Relaxed point defects in GeMoVBi3O12 (Fdd2)

Each is one defect in a periodic cell, named by the atoms that it adds and removes. Nearby atoms may have rearranged, and its site needn't be the most stable one. Unless it was free, the lattice is the bulk crystal's, which may come from another functional.

One interstitial He atom (Bi12Ge4HeMo4O48V4), relaxed in r2SCAN with the lattice free:
73
Lattice="0.0007 -6.6191 -0.0119 10.1564 -0.0012 0.0091 -15.2208 0.0304 15.9899" pbc="T T T"
Ge 0.014 -6.594 0.03
Ge 5.085 -3.293 0.031
O 0.984 -5.444 0.938
O 4.115 -4.433 0.948
O 6.057 -2.151 0.949
O 9.204 -1.124 0.96
O 6.737 -6.132 1.703
O 8.531 -3.773 1.703
O 1.642 -2.82 1.713
O 3.439 -0.461 1.706
Bi 2.561 -4.949 2.417
Bi 7.63 -1.643 2.43
Mo -2.523 -4.952 2.688
Mo 2.545 -1.641 2.706
O -1.489 -5.989 3.639
O 6.598 -3.913 3.646
O 3.584 -2.681 3.651
O 1.517 -0.609 3.668
O 4.107 -5.661 4.384
O 0.999 -4.248 4.406
O -1 -2.345 4.387
O -4.049 -0.946 4.381
V -5.044 -6.608 5.311
V -0.013 -3.304 5.335
Bi -5.047 -3.289 5.609
Bi -0.011 0.003 5.638
O -4.156 -5.399 6.266
O -0.909 -4.514 6.278
O 0.857 -2.109 6.309
O -5.917 -1.184 6.282
O 1.612 -6.134 7.075
O -6.677 -3.767 7.066
O -3.417 -2.859 7.068
O -1.638 -0.455 7.098
Bi -2.541 -4.965 7.802
Bi 2.54 -1.669 7.825
Ge 2.53 -4.943 7.991
Ge -2.556 -1.648 8.03
O -6.697 -6.092 8.93
O 1.613 -3.752 8.903
O -1.556 -2.774 8.942
O -3.589 -0.529 8.892
O -0.642 -5.436 9.536
O -4.272 -4.404 9.612
O -6.036 -2.047 9.726
O -9.13 -1.223 9.735
Bi -5.172 -6.597 10.387
Bi 0.014 -3.296 10.39
He -2.595 -5.727 10.65
Mo -5.116 -3.265 10.678
Mo -10.037 0.018 10.654
O -6.127 -4.338 11.621
O -4.048 -2.282 11.642
O -1.029 -0.945 11.558
O -9.061 -5.56 11.652
O -1.61 -4.095 12.303
O -6.617 -0.689 12.342
O -8.627 -2.582 12.441
O -3.644 -5.933 12.653
V -7.598 -1.617 13.333
V -12.699 -4.932 13.394
Bi -7.598 -4.904 13.642
Bi -12.701 -1.558 13.641
O -11.757 -6.123 14.316
O -13.498 -3.666 14.35
O -6.69 -2.802 14.28
O -8.451 -0.407 14.307
O -5.963 -5.375 15.097
O -9.21 -4.453 15.101
O -11.035 -2.063 15.082
O -14.272 -1.143 15.128
Bi -5.039 -3.266 15.848
Bi -10.117 0.021 15.838
